Relaxed structures from a DFT study of these cases:
- tetrakis(ethylmethylamido)hafnium adsorbed on a full inhibitor layer of trimethoxy(propyl)silane (bound by Si(nPr)(OMe)3 → SiC5H13O2* + CH2O* + ½ H2; 2.0 per nm²) on bare W(110)
- the reaction Hf(NEtMe)4 → C12H31HfN4* + H* (by C-H scission; Hf(NEtMe)4 = tetrakis(ethylmethylamido)hafnium) at a full inhibitor layer of trimethoxy(propyl)silane (bound by Si(nPr)(OMe)3 → SiC5H13O2* + CH2O* + ½ H2; 2.0 per nm²) on bare W(110)
- the reaction [CH2O]* + Hf(NEtMe)4 → NEtMe* + [CH2O]Hf(NEtMe)3* (Hf(NEtMe)4 = tetrakis(ethylmethylamido)hafnium) at a full inhibitor layer of trimethoxy(propyl)silane (bound by Si(nPr)(OMe)3 → SiC5H13O2* + CH2O* + ½ H2; 2.0 per nm²) on bare W(110)
- the reaction Hf(NEtMe)4 → Hf(NEtMe)3* + NEtMe* (Hf(NEtMe)4 = tetrakis(ethylmethylamido)hafnium) at a full inhibitor layer of trimethoxy(propyl)silane (bound by Si(nPr)(OMe)3 → SiC5H13O2* + CH2O* + ½ H2; 2.0 per nm²) on bare W(110)
- tetrakis(ethylmethylamido)hafnium adsorbed on a full inhibitor layer of trimethoxy(propyl)silane (bound by Si(nPr)(OMe)3 → SiC5H13O2* + CH2O* + ½ H2; 2.0 per nm²), less one molecule per cell, on bare W(110)
- the reaction Hf(NEtMe)4 → C12H31HfN4* + H* (by C-H scission; Hf(NEtMe)4 = tetrakis(ethylmethylamido)hafnium) at a full inhibitor layer of trimethoxy(propyl)silane (bound by Si(nPr)(OMe)3 → SiC5H13O2* + CH2O* + ½ H2; 2.0 per nm²), less one molecule per cell, on bare W(110)

They can include metastable forms and reference structures, such as a clean host or a free molecule. Learned potentials proposed many of the starting structures, and made any amorphous part.

A slab (C30H77HfN4O9Si3W84), relaxed in r2SCAN+rVV10 with the first 42 atoms held:
208
Lattice="12.9382 0 0 -5.9863 11.47 0 0 0 32.5" pbc="T T F"
W 3.862 0.273 6
W 11.586 0.819 6
W 6.373 1.365 6
W 1.159 1.912 6
W 8.883 2.458 6
W 3.669 3.004 6
W -1.545 3.55 6
W 6.179 4.096 6
W 0.965 4.643 6
W 8.69 5.189 6
W 3.476 5.735 6
W -1.738 6.281 6
W 5.986 6.827 6
W 0.772 7.374 6
W 8.497 7.92 6
W 3.283 8.466 6
W -1.931 9.012 6
W 5.793 9.558 6
W 0.579 10.104 6
W -4.635 10.651 6
W 3.09 11.197 6
W 0 0 8.235
W 7.724 0.546 8.235
W 2.51 1.092 8.235
W 10.235 1.639 8.235
W 5.021 2.185 8.235
W -0.193 2.731 8.235
W 7.531 3.277 8.235
W 2.317 3.823 8.235
W 10.042 4.37 8.235
W 4.828 4.916 8.235
W -0.386 5.462 8.235
W 7.338 6.008 8.235
W 2.124 6.554 8.235
W -3.09 7.101 8.235
W 4.635 7.647 8.235
W -0.579 8.193 8.235
W 7.145 8.739 8.235
W 1.931 9.285 8.235
W -3.283 9.832 8.235
W 4.441 10.378 8.235
W -0.772 10.924 8.235
W 11.594 0.814 10.448
W -4.622 10.644 10.418
W 3.868 0.278 10.483
W 6.376 1.365 10.476
W 1.152 1.924 10.479
W 8.873 2.465 10.471
W 3.671 2.995 10.477
W -1.551 3.52 10.492
W 6.169 4.104 10.488
W 0.96 4.652 10.453
W 8.694 5.187 10.491
W 3.486 5.734 10.492
W -1.74 6.276 10.463
W 5.99 6.825 10.451
W 0.806 7.377 10.45
W 8.496 7.907 10.477
W 3.274 8.468 10.496
W -1.931 9.005 10.463
W 5.774 9.557 10.47
W 0.572 10.113 10.475
W 3.086 11.197 10.493
W 7.708 0.528 12.619
W 10.087 4.411 12.645
W 4.808 4.954 12.639
W -0.369 5.419 12.59
W -0.546 8.134 12.579
W 7.18 8.742 12.622
W -3.297 9.83 12.631
W 6.977 11.408 12.56
W 2.455 1.073 12.674
W 10.199 1.616 12.731
W 5.002 2.172 12.696
W -0.2 2.744 12.694
W 7.495 3.284 12.655
W 2.323 3.805 12.696
W 7.323 6.028 12.708
W 2.119 6.51 12.734
W -3.052 7.17 12.716
W 4.571 7.694 12.716
W 1.923 9.321 12.698
W 4.471 10.409 12.695
W -0.793 10.928 12.662
O 11.66 1.822 14.333
C -1.959 8.581 14.332
O -2.043 10.023 14.289
C 11.677 0.384 14.358
O 8.566 6.542 14.382
C 7.453 7.387 14.475
H -0.84 8.356 14.543
H 12.763 0.081 14.573
H 7.751 8.473 14.636
Si 9.244 2.636 14.831
O 2.547 1.093 14.883
O 4.766 2.376 14.882
Si 3.052 2.77 14.851
O 7.614 3.16 14.883
O 9.98 4.196 14.854
O 2.225 6.638 14.923
Si 3.39 7.934 14.934
O 2.233 9.262 14.87
H 11.144 0.003 15.233
H -2.45 8.206 15.234
H 6.779 7.075 15.269
H 6.212 4.52 15.481
H -1.859 5.759 15.549
H 0.239 6.673 15.474
H 0.655 10.407 15.475
H -4.333 10.844 15.529
H 6.326 1.265 15.566
H 4.744 0.457 15.688
H -1.073 4.165 15.707
H 1.095 5.145 15.715
C 5.273 1.406 15.802
C -2.02 4.707 15.791
C 1.186 6.229 15.796
H 6.024 9.344 15.789
C 1.224 9.551 15.839
C 1.945 0.347 15.929
C 7.144 4.097 15.857
H 7.877 4.895 16
H 0.548 8.705 15.961
H 1.062 0.868 16.318
H 3.192 11.383 16.269
H 3.639 5.234 16.431
C 9.603 2.002 16.579
H 2.662 0.196 16.741
H 10.689 1.89 16.682
C 2.783 3.264 16.672
H -3.482 7.069 16.682
H 5.162 1.78 16.826
H 1.729 3.53 16.816
H 6.965 3.565 16.795
H 10.521 4.619 16.806
H 1.411 6.522 16.825
C 3.833 8.068 16.8
H 1.682 9.786 16.8
H 7.821 0.827 16.87
H 5.738 7.032 16.856
C 6.088 9.174 16.868
C 8.904 0.706 16.974
H 4.73 4.057 17.105
C 3.692 4.4 17.139
H -0.941 7.438 17.148
H 3.478 9.051 17.131
H 7.141 9.089 17.139
H 2.95 2.386 17.31
H 9.322 2.796 17.285
H 3.21 7.339 17.332
C 5.283 7.943 17.263
H 5.683 10.061 17.366
H -3.705 8.573 17.592
C -3.592 7.482 17.696
H -1.495 8.908 17.927
H -0.624 3.216 18.032
H -0.404 4.964 18.146
H 8.41 7.095 18.107
C -1.267 7.845 18.12
C 9.216 0.275 18.402
H 5.315 7.828 18.354
H 10.287 0.107 18.535
H 8.371 4.515 18.515
C 3.385 4.886 18.55
H 2.369 5.285 18.62
N -2.468 7.162 18.56
C -0.478 4.048 18.739
H 0.774 8.239 18.703
H 2.712 10.821 18.676
H 6.851 5.354 18.805
H 4.075 5.675 18.862
H 8.915 1.049 19.114
C -0.12 7.764 19.115
H 0.493 3.883 19.23
H 3.462 4.067 19.271
C 7.643 4.77 19.298
H 0.145 6.73 19.357
H 7.192 3.822 19.637
H 11.162 2.039 19.734
N -1.559 4.126 19.703
H -0.377 8.267 20.049
Hf -2.652 5.821 20.1
C 11.29 2.876 20.438
N 8.3 5.476 20.377
H 5.621 6.317 20.528
H 6.714 7.649 20.921
H -0.69 2.689 20.954
H 9.189 2.947 20.973
C 6.318 6.695 21.277
H -3.153 8.254 21.423
C 10.164 2.851 21.456
C 7.455 5.71 21.532
N -1.911 6.606 21.817
H 7.031 4.754 21.885
H 10.178 1.914 22.013
H 10.26 3.668 22.179
H -0.41 5.24 22.212
H 5.75 6.876 22.193
C -2.427 7.915 22.173
H -1.627 8.672 22.214
H 8.086 6.087 22.343
C -0.808 6.163 22.646
H 0.01 6.904 22.609
H -2.943 7.925 23.142
C -1.182 5.912 24.105
H -1.997 5.189 24.172
H -1.502 6.829 24.602
H -0.326 5.519 24.657

A slab (C30H77HfN4O9Si3W84), relaxed in r2SCAN+rVV10 with the first 42 atoms held:
208
Lattice="12.9382 0 0 -5.9863 11.47 0 0 0 32.5" pbc="T T F"
W 3.862 0.273 6
W 11.586 0.819 6
W 6.373 1.365 6
W 1.159 1.912 6
W 8.883 2.458 6
W 3.669 3.004 6
W -1.545 3.55 6
W 6.179 4.096 6
W 0.965 4.643 6
W 8.69 5.189 6
W 3.476 5.735 6
W -1.738 6.281 6
W 5.986 6.827 6
W 0.772 7.374 6
W 8.497 7.92 6
W 3.283 8.466 6
W -1.931 9.012 6
W 5.793 9.558 6
W 0.579 10.104 6
W -4.635 10.651 6
W 3.09 11.197 6
W 0 0 8.235
W 7.724 0.546 8.235
W 2.51 1.092 8.235
W 10.235 1.639 8.235
W 5.021 2.185 8.235
W -0.193 2.731 8.235
W 7.531 3.277 8.235
W 2.317 3.823 8.235
W 10.042 4.37 8.235
W 4.828 4.916 8.235
W -0.386 5.462 8.235
W 7.338 6.008 8.235
W 2.124 6.554 8.235
W -3.09 7.101 8.235
W 4.635 7.647 8.235
W -0.579 8.193 8.235
W 7.145 8.739 8.235
W 1.931 9.285 8.235
W -3.283 9.832 8.235
W 4.441 10.378 8.235
W -0.772 10.924 8.235
W 11.591 0.816 10.448
W 5.998 6.821 10.441
W -4.619 10.644 10.418
W 3.867 0.277 10.487
W 6.374 1.363 10.478
W 1.151 1.926 10.479
W 8.872 2.465 10.469
W 3.671 2.993 10.475
W -1.553 3.524 10.498
W 6.171 4.103 10.486
W 0.957 4.653 10.455
W 8.699 5.187 10.497
W 3.483 5.732 10.488
W -1.741 6.278 10.47
W 0.806 7.376 10.454
W 8.5 7.907 10.482
W 3.272 8.468 10.485
W -1.931 9.003 10.472
W 5.779 9.559 10.461
W 0.569 10.112 10.478
W 3.084 11.196 10.49
W 7.709 0.526 12.619
W 4.807 4.949 12.633
W -0.369 5.419 12.598
W -0.535 8.135 12.593
W 7.18 8.744 12.618
W -3.301 9.834 12.644
W -5.955 11.414 12.551
W 2.454 1.082 12.68
W 10.201 1.614 12.715
W 4.998 2.167 12.696
W -0.208 2.743 12.703
W 7.494 3.283 12.651
W 2.317 3.817 12.686
W 10.085 4.415 12.662
W 7.328 6.03 12.712
W 2.119 6.513 12.742
W -3.053 7.174 12.743
W 4.591 7.685 12.656
W 1.935 9.317 12.694
W 4.476 10.409 12.687
W -0.792 10.925 12.674
C 11.659 0.352 14.329
O 11.624 1.794 14.339
C -1.934 8.548 14.346
O -2.049 9.995 14.303
O 8.523 6.581 14.42
H 12.752 0.066 14.533
C 7.383 7.39 14.476
H -0.804 8.361 14.556
H 7.636 8.494 14.631
Si 9.184 2.612 14.812
Si 3.07 2.81 14.832
O 2.561 1.132 14.888
O 4.773 2.383 14.888
O 7.563 3.154 14.885
O 9.944 4.152 14.892
Si 3.491 7.912 14.861
O 2.397 9.277 14.858
O 2.295 6.658 14.958
H 5.169 11.414 15.207
H 6.699 7.08 15.27
H -2.399 8.152 15.256
H 6.187 4.588 15.361
H 6.305 1.256 15.622
H -4.48 10.995 15.558
H 4.711 0.462 15.693
H 0.747 5.575 15.713
H -1.978 5.717 15.722
C 5.246 1.406 15.823
H -1.114 4.154 15.757
C 7.101 4.169 15.786
H 0.496 7.333 15.759
H 0.591 9.694 15.777
C 1.789 0.519 15.905
C -2.088 4.641 15.874
H 7.852 4.953 15.879
C 1.233 6.535 15.892
C 1.658 9.888 15.91
H 1.818 10.97 15.863
H 0.891 1.108 16.127
H 9.574 0.679 16.227
H -3.895 8.973 16.269
H 5.836 9.362 16.29
H 3.672 5.294 16.436
C 9.564 1.749 16.463
C 2.751 3.36 16.627
C 4.215 7.976 16.618
H 10.602 1.988 16.727
H 1.713 3.709 16.696
H 4.888 7.117 16.729
H 4.334 10.129 16.749
H 2.39 0.417 16.812
H 5.102 1.782 16.843
H 6.888 3.712 16.753
H 10.45 4.454 16.875
H 1.635 6.565 16.909
H 1.992 9.505 16.877
H -1.919 9.922 16.898
C 4.971 9.261 16.957
H 4.729 4.067 17.08
C 3.704 4.445 17.123
H 2.821 2.491 17.293
C -4.144 8.803 17.326
H 7.618 1.757 17.411
H 3.421 7.814 17.362
H 8.113 7.949 17.364
C 8.662 1.952 17.68
H -4.706 9.688 17.667
H 8.7 2.995 18.01
H 8.442 5.604 18.013
H -0.144 8.636 18.043
C -2.031 9.689 17.97
H -0.382 4.767 18.085
H 6.745 6.094 18.119
N -2.95 8.572 18.123
H -0.409 6.527 18.248
C 5.423 9.323 18.412
H -2.465 10.6 18.424
C 3.411 4.902 18.547
H -0.041 10.342 18.486
H 2.971 11.458 18.547
H 2.397 5.301 18.633
H 6.107 8.504 18.649
C -0.658 9.443 18.57
H 5.937 10.262 18.636
C 7.59 5.695 18.706
C 9.054 1.038 18.836
C -0.546 5.593 18.795
H 4.107 5.681 18.873
H 10.833 3.487 19.01
H 7.324 4.669 19.008
H 10.095 1.198 19.127
H 4.565 9.244 19.087
H 3.491 4.067 19.248
N -1.874 5.54 19.374
H 0.253 5.531 19.548
Hf -3.087 7.166 19.622
H -0.724 9.175 19.628
H 8.428 1.204 19.717
C 10.711 4.207 19.838
N 7.924 6.53 19.842
H 9.647 4.199 20.104
H 5.902 6.82 20.29
H -0.351 3.661 20.798
C 6.845 6.572 20.805
H -3.596 9.704 20.786
C -1.416 3.718 21.034
H 6.69 5.57 21.24
H 11.195 2.72 21.335
N -2.376 8.067 21.29
H 7.149 8.592 21.496
C -2.882 9.401 21.562
H -2.069 10.144 21.562
H -0.804 6.796 21.757
H -1.541 4.391 21.885
C 7.089 7.582 21.908
C -1.32 7.654 22.198
H -0.574 8.463 22.285
H 8.026 7.373 22.429
H -3.406 9.477 22.523
H 6.275 7.56 22.635
H -2.51 6.438 23.533
C -1.814 7.278 23.592
H -2.33 8.111 24.074
H -0.979 6.989 24.233

A slab (C18H45O9Si3W84), relaxed in r2SCAN+rVV10 with the first 42 atoms held:
159
Lattice="12.9382 0 0 -5.9863 11.47 0 0 0 27.5" pbc="T T F"
W 3.862 0.273 6
W 11.586 0.819 6
W 6.373 1.365 6
W 1.159 1.912 6
W 8.883 2.458 6
W 3.669 3.004 6
W -1.545 3.55 6
W 6.179 4.096 6
W 0.965 4.643 6
W 8.69 5.189 6
W 3.476 5.735 6
W -1.738 6.281 6
W 5.986 6.827 6
W 0.772 7.374 6
W 8.497 7.92 6
W 3.283 8.466 6
W -1.931 9.012 6
W 5.793 9.558 6
W 0.579 10.104 6
W -4.635 10.651 6
W 3.09 11.197 6
W 0 0 8.235
W 7.724 0.546 8.235
W 2.51 1.092 8.235
W 10.235 1.639 8.235
W 5.021 2.185 8.235
W -0.193 2.731 8.235
W 7.531 3.277 8.235
W 2.317 3.823 8.235
W 10.042 4.37 8.235
W 4.828 4.916 8.235
W -0.386 5.462 8.235
W 7.338 6.008 8.235
W 2.124 6.554 8.235
W -3.09 7.101 8.235
W 4.635 7.647 8.235
W -0.579 8.193 8.235
W 7.145 8.739 8.235
W 1.931 9.285 8.235
W -3.283 9.832 8.235
W 4.441 10.378 8.235
W -0.772 10.924 8.235
W 5.997 6.82 10.439
W -4.619 10.643 10.417
W 3.869 0.277 10.484
W 11.591 0.815 10.45
W 6.374 1.364 10.479
W 1.151 1.925 10.477
W 8.871 2.466 10.471
W 3.671 2.994 10.476
W -1.553 3.524 10.496
W 6.171 4.104 10.489
W 0.958 4.652 10.455
W 8.697 5.187 10.497
W 3.482 5.731 10.489
W -1.741 6.278 10.469
W 0.805 7.376 10.457
W 8.499 7.907 10.48
W 3.271 8.469 10.485
W -1.929 9.002 10.47
W 5.779 9.56 10.462
W 0.57 10.112 10.479
W 3.085 11.197 10.491
W 7.709 0.529 12.624
W 4.808 4.948 12.635
W -0.366 5.42 12.597
W -0.538 8.131 12.599
W 7.18 8.743 12.621
W -3.299 9.829 12.632
W 6.982 11.409 12.554
W 2.458 1.075 12.672
W 10.198 1.617 12.716
W 5.001 2.172 12.699
W -0.206 2.741 12.696
W 7.492 3.285 12.658
W 2.319 3.808 12.692
W 10.087 4.413 12.657
W 7.326 6.036 12.716
W 2.118 6.506 12.743
W -3.053 7.172 12.734
W 4.59 7.685 12.651
W 1.933 9.319 12.695
W 4.478 10.409 12.691
W -0.788 10.924 12.669
C 11.684 0.364 14.342
O 11.638 1.802 14.33
O -2.052 10.018 14.292
O 8.539 6.562 14.407
C -1.96 8.574 14.353
C 7.419 7.399 14.491
H 12.774 0.082 14.562
H -0.841 8.367 14.575
H 7.703 8.491 14.65
Si 9.191 2.627 14.818
Si 3.047 2.764 14.839
Si 3.482 7.906 14.848
O 2.554 1.083 14.877
O 4.76 2.38 14.896
O 7.577 3.186 14.902
O 9.969 4.162 14.895
O 2.394 9.272 14.863
O 2.29 6.655 14.962
H 5.171 11.437 15.211
H 6.738 7.091 15.286
H -2.461 8.2 15.253
H 6.231 4.654 15.367
H -4.321 10.833 15.524
H 4.805 0.437 15.644
H 6.333 1.352 15.689
H -1.052 4.101 15.677
H -1.87 5.686 15.68
H 0.452 7.296 15.682
C 5.256 1.415 15.83
C 7.104 4.181 15.822
C -2.006 4.614 15.839
H 0.794 5.557 15.794
H 0.614 9.658 15.848
H 1.796 10.978 15.827
C 1.953 0.338 15.923
C 1.226 6.554 15.896
H 5.785 9.352 15.91
C 1.679 9.895 15.924
H 7.877 4.932 15.994
H 9.516 0.701 16.277
H 1.067 0.856 16.307
C 9.589 1.778 16.47
H 3.526 5.261 16.452
C 2.688 3.289 16.63
H 4.909 7.059 16.636
C 4.282 7.958 16.568
H 2.668 0.191 16.737
H 10.653 1.958 16.664
H 1.634 3.59 16.68
H 5.027 1.747 16.849
H 6.819 3.693 16.754
C 5.149 9.197 16.79
H 10.571 4.43 16.854
H 1.61 6.694 16.91
H 2.072 9.562 16.888
H 4.507 10.085 16.853
H 4.624 4.086 17.122
C 3.581 4.417 17.142
H 2.782 2.422 17.296
H 3.546 7.86 17.377
H 7.721 1.863 17.556
C 8.778 2.087 17.729
H 8.825 3.156 17.965
H 6.702 8.264 17.975
C 6.019 9.116 18.038
H 6.621 10.019 18.169
C 3.231 4.864 18.557
H 2.191 5.195 18.619
H 9.206 0.209 18.722
C 9.272 1.281 18.926
H 3.868 5.688 18.889
H 5.41 8.986 18.936
H 10.319 1.508 19.142
H 3.35 4.041 19.267
H 8.69 1.49 19.826

A slab (C18H45O9Si3W84), relaxed in r2SCAN+rVV10 with the first 42 atoms held:
159
Lattice="12.9382 0 0 -5.9863 11.47 0 0 0 27.5" pbc="T T F"
W 3.862 0.273 6
W 11.586 0.819 6
W 6.373 1.365 6
W 1.159 1.912 6
W 8.883 2.458 6
W 3.669 3.004 6
W -1.545 3.55 6
W 6.179 4.096 6
W 0.965 4.643 6
W 8.69 5.189 6
W 3.476 5.735 6
W -1.738 6.281 6
W 5.986 6.827 6
W 0.772 7.374 6
W 8.497 7.92 6
W 3.283 8.466 6
W -1.931 9.012 6
W 5.793 9.558 6
W 0.579 10.104 6
W -4.635 10.651 6
W 3.09 11.197 6
W 0 0 8.235
W 7.724 0.546 8.235
W 2.51 1.092 8.235
W 10.235 1.639 8.235
W 5.021 2.185 8.235
W -0.193 2.731 8.235
W 7.531 3.277 8.235
W 2.317 3.823 8.235
W 10.042 4.37 8.235
W 4.828 4.916 8.235
W -0.386 5.462 8.235
W 7.338 6.008 8.235
W 2.124 6.554 8.235
W -3.09 7.101 8.235
W 4.635 7.647 8.235
W -0.579 8.193 8.235
W 7.145 8.739 8.235
W 1.931 9.285 8.235
W -3.283 9.832 8.235
W 4.441 10.378 8.235
W -0.772 10.924 8.235
W 0.951 4.64 10.438
W -4.624 10.657 10.408
W 3.876 0.277 10.488
W 11.591 0.817 10.457
W 6.373 1.362 10.483
W 1.154 1.924 10.485
W 8.874 2.471 10.474
W 3.666 2.978 10.479
W -1.549 3.53 10.499
W 6.174 4.097 10.481
W 8.695 5.19 10.491
W 3.48 5.728 10.468
W -1.738 6.28 10.473
W 5.977 6.829 10.457
W 0.792 7.375 10.459
W 8.497 7.903 10.473
W 3.292 8.491 10.497
W -1.915 8.999 10.471
W 5.781 9.558 10.46
W 0.581 10.102 10.498
W 3.083 11.211 10.492
W 7.72 0.507 12.634
W 4.806 4.921 12.594
W -0.36 5.447 12.609
W 2.106 6.524 12.575
W 7.145 8.73 12.601
W -3.34 9.833 12.565
W 6.961 11.414 12.561
W 2.469 1.045 12.712
W 10.199 1.632 12.728
W 5.002 2.147 12.705
W -0.192 2.755 12.693
W 7.488 3.284 12.657
W 2.312 3.808 12.682
W 10.093 4.423 12.654
W 7.348 6.022 12.701
W -3.062 7.18 12.728
W 4.601 7.613 12.689
W -0.551 8.141 12.656
W 1.978 9.299 12.735
W -0.747 10.896 12.682
W 4.459 10.413 12.785
O 11.675 1.886 14.323
O -1.037 9.364 14.28
C 11.704 0.453 14.371
O 8.53 6.555 14.398
C -2.368 8.818 14.351
H 12.818 0.171 14.517
C 7.409 7.392 14.473
H 7.683 8.479 14.645
H -3.048 9.723 14.58
Si 9.195 2.693 14.814
Si 3.061 2.802 14.828
O 4.766 2.412 14.935
O 7.572 3.232 14.883
O 9.984 4.215 14.893
O 4.43 7.613 14.916
Si 3.862 9.242 14.904
O 2.564 1.135 14.973
O 2.156 8.995 15.037
H -2.481 8.194 15.243
H 11.266 0.118 15.307
H 6.273 4.753 15.279
H 6.716 7.078 15.254
H -0.964 4.307 15.47
H 4.307 5.654 15.493
H 4.83 0.43 15.581
H 2.776 6.545 15.571
H 6.346 1.358 15.683
C 3.855 6.615 15.749
C 5.267 1.404 15.823
C 7.067 4.213 15.798
C -1.947 4.66 15.8
H -1.956 5.75 15.792
H -4.342 10.982 15.805
H 0.347 9.475 15.861
H 1.532 10.794 15.881
C 1.823 0.565 16.034
C 1.395 9.714 16.013
H 6.481 9.854 16.012
H 7.858 4.912 16.076
H 0.858 1.066 16.164
H 2.269 4.612 16.225
H 9.181 0.827 16.331
C 9.505 1.861 16.482
C 2.507 3.575 16.478
H 10.593 1.812 16.614
H 1.529 3.126 16.699
H 6.662 3.709 16.675
C 4.414 9.724 16.662
H -2.163 4.288 16.804
H 4.051 6.859 16.798
H 5.031 1.673 16.856
C 5.918 9.532 16.895
H 4.139 10.754 16.895
H 2.393 0.643 16.966
H 6.134 8.464 16.999
H 1.714 9.42 17.015
H 3.856 9.11 17.382
H 4.392 3.905 17.486
H 7.772 2.241 17.71
C 3.383 3.553 17.732
C 8.855 2.383 17.767
H 9.012 3.461 17.881
H 6.277 11.361 18.002
H 3.501 2.527 18.096
C 6.429 10.283 18.119
H 7.495 10.11 18.284
H 2.703 5.451 18.528
H 9.219 0.583 18.922
C 2.807 4.412 18.853
C 9.387 1.66 19.001
H 5.894 9.975 19.021
H 10.464 1.815 19.107
H 1.812 4.06 19.137
H 3.438 4.398 19.744
H 8.904 2.011 19.916

A slab (C30H77HfN4O9Si3W84), relaxed in r2SCAN+rVV10 with the first 42 atoms held:
208
Lattice="12.9382 0 0 -5.9863 11.47 0 0 0 32.5" pbc="T T F"
W 3.862 0.273 6
W 11.586 0.819 6
W 6.373 1.365 6
W 1.159 1.912 6
W 8.883 2.458 6
W 3.669 3.004 6
W -1.545 3.55 6
W 6.179 4.096 6
W 0.965 4.643 6
W 8.69 5.189 6
W 3.476 5.735 6
W -1.738 6.281 6
W 5.986 6.827 6
W 0.772 7.374 6
W 8.497 7.92 6
W 3.283 8.466 6
W -1.931 9.012 6
W 5.793 9.558 6
W 0.579 10.104 6
W -4.635 10.651 6
W 3.09 11.197 6
W 0 0 8.235
W 7.724 0.546 8.235
W 2.51 1.092 8.235
W 10.235 1.639 8.235
W 5.021 2.185 8.235
W -0.193 2.731 8.235
W 7.531 3.277 8.235
W 2.317 3.823 8.235
W 10.042 4.37 8.235
W 4.828 4.916 8.235
W -0.386 5.462 8.235
W 7.338 6.008 8.235
W 2.124 6.554 8.235
W -3.09 7.101 8.235
W 4.635 7.647 8.235
W -0.579 8.193 8.235
W 7.145 8.739 8.235
W 1.931 9.285 8.235
W -3.283 9.832 8.235
W 4.441 10.378 8.235
W -0.772 10.924 8.235
W 0.95 4.639 10.448
W -4.625 10.657 10.405
W 3.877 0.279 10.485
W 11.594 0.817 10.457
W 6.373 1.363 10.482
W 1.156 1.926 10.489
W 8.875 2.472 10.475
W 3.663 2.982 10.482
W -1.549 3.531 10.499
W 6.173 4.097 10.483
W 8.691 5.189 10.488
W 3.48 5.725 10.47
W -1.738 6.279 10.476
W 5.974 6.829 10.458
W 0.792 7.374 10.462
W 8.497 7.904 10.472
W 3.292 8.49 10.495
W -1.916 9.002 10.463
W 5.781 9.559 10.459
W 0.582 10.101 10.496
W 3.086 11.214 10.491
W 7.724 0.518 12.63
W 4.803 4.92 12.597
W -0.365 5.432 12.627
W 2.128 6.538 12.59
W 7.143 8.736 12.596
W -3.33 9.829 12.556
W 6.963 11.413 12.561
W 2.48 1.04 12.703
W 10.198 1.644 12.741
W 5.01 2.146 12.705
W -0.189 2.759 12.7
W 7.486 3.283 12.658
W 2.32 3.79 12.717
W 10.085 4.429 12.651
W 7.344 6.025 12.705
W -3.079 7.18 12.714
W 4.597 7.617 12.691
W -0.566 8.162 12.66
W 1.985 9.317 12.717
W -0.743 10.892 12.677
W 4.465 10.423 12.786
H 0.462 6.756 13.742
O 11.688 1.888 14.329
C -2.358 8.85 14.345
O -1.025 9.386 14.316
C 11.698 0.454 14.375
O 8.512 6.565 14.409
H 12.811 0.165 14.507
C 7.391 7.404 14.473
H 7.666 8.493 14.643
H -3.046 9.733 14.604
Si 9.219 2.721 14.822
O 4.805 2.379 14.931
Si 3.092 2.76 14.853
O 7.581 3.213 14.903
O 9.96 4.272 14.893
O 4.409 7.637 14.926
Si 3.846 9.263 14.893
O 2.602 1.077 14.983
O 2.119 9.093 15.066
H -2.471 8.157 15.187
H 11.276 0.128 15.321
H 6.27 4.728 15.276
H 6.695 7.094 15.255
H 6.362 1.163 15.421
H 4.368 5.679 15.502
H -1.81 5.792 15.581
H 0.452 10.148 15.621
H 1.948 11.101 15.6
H -1.048 4.186 15.655
H 2.819 6.519 15.65
H -4.51 10.983 15.658
H 4.762 0.488 15.804
C 5.371 1.398 15.803
C 7.069 4.201 15.801
C -1.985 4.737 15.798
C 3.903 6.627 15.781
C 1.51 10.126 15.855
C 1.757 0.522 15.971
H 0.25 7.767 15.998
H 6.434 9.833 16.04
H 0.845 1.114 16.106
H 7.854 4.911 16.066
H 9.397 0.909 16.422
C 9.617 1.974 16.52
H 10.707 2.036 16.63
H 1.51 3.216 16.594
C 2.596 3.389 16.588
H 2.694 4.476 16.574
H 6.669 3.711 16.691
H 0.794 5.758 16.737
H 8.819 6.806 16.749
C 4.361 9.741 16.668
H 5.448 1.802 16.815
H -2.341 4.624 16.829
H 4.138 6.878 16.82
C -0.444 7.889 16.825
H -1.078 8.767 16.849
H 2.285 0.462 16.928
C 5.858 9.572 16.936
H 1.662 9.917 16.92
H 4.071 10.768 16.897
H 6.073 8.513 17.114
H -3.089 8.089 17.367
H 3.783 9.121 17.368
C 8.965 7.476 17.604
H 3.562 1.792 17.721
H 7.867 2.28 17.749
H 8.119 8.172 17.653
C 8.943 2.472 17.801
C 0.533 5.972 17.779
N -0.512 7.001 17.805
H 12.12 0.004 17.926
C 3.222 2.819 17.872
H 9.05 3.558 17.907
H 4.127 3.388 18.117
C 6.346 10.416 18.108
H 0.146 5.042 18.209
H 2.073 7.422 18.169
H 7.423 10.318 18.264
H 7.619 5.387 18.419
H 2.58 5.753 18.471
C 1.749 6.454 18.559
H 1.388 2.209 18.847
N 9.143 6.755 18.862
H -2.654 10.878 18.938
H 9.402 0.697 18.96
C 9.513 1.782 19.037
H 5.84 10.136 19.037
H 10.583 1.989 19.138
C 2.272 2.818 19.066
C 7.941 6.047 19.24
H -0.281 10.463 19.182
H 1.924 3.824 19.306
H 7.122 6.772 19.381
Hf -1.902 7.17 19.423
H -3.802 9.632 19.431
H 1.506 6.569 19.619
C -2.882 10.142 19.728
H -1.688 4.448 19.846
N -1.824 9.15 19.791
H 0.269 8.934 19.872
H 9.017 2.107 19.956
H 2.747 2.406 19.961
C -0.496 9.716 19.961
H 8.885 4.457 20.346
H -0.079 4.314 20.545
C 8.131 5.231 20.501
C -1.101 4.672 20.753
H 7.201 4.739 20.79
H 2.005 0.084 20.936
N -1.093 6.118 20.948
H -0.357 10.195 20.938
C -3.131 10.878 21.04
H 3.718 0.006 21.34
H 8.458 5.863 21.331
H 11.18 2.817 21.643
H -3.349 10.166 21.839
C -1.673 3.87 21.917
H 0.688 6.132 22.086
C -0.33 6.55 22.099
H -0.248 7.639 22.105
H 10.277 4.237 22.196
H -1.025 3.934 22.792
H -0.794 6.253 23.047
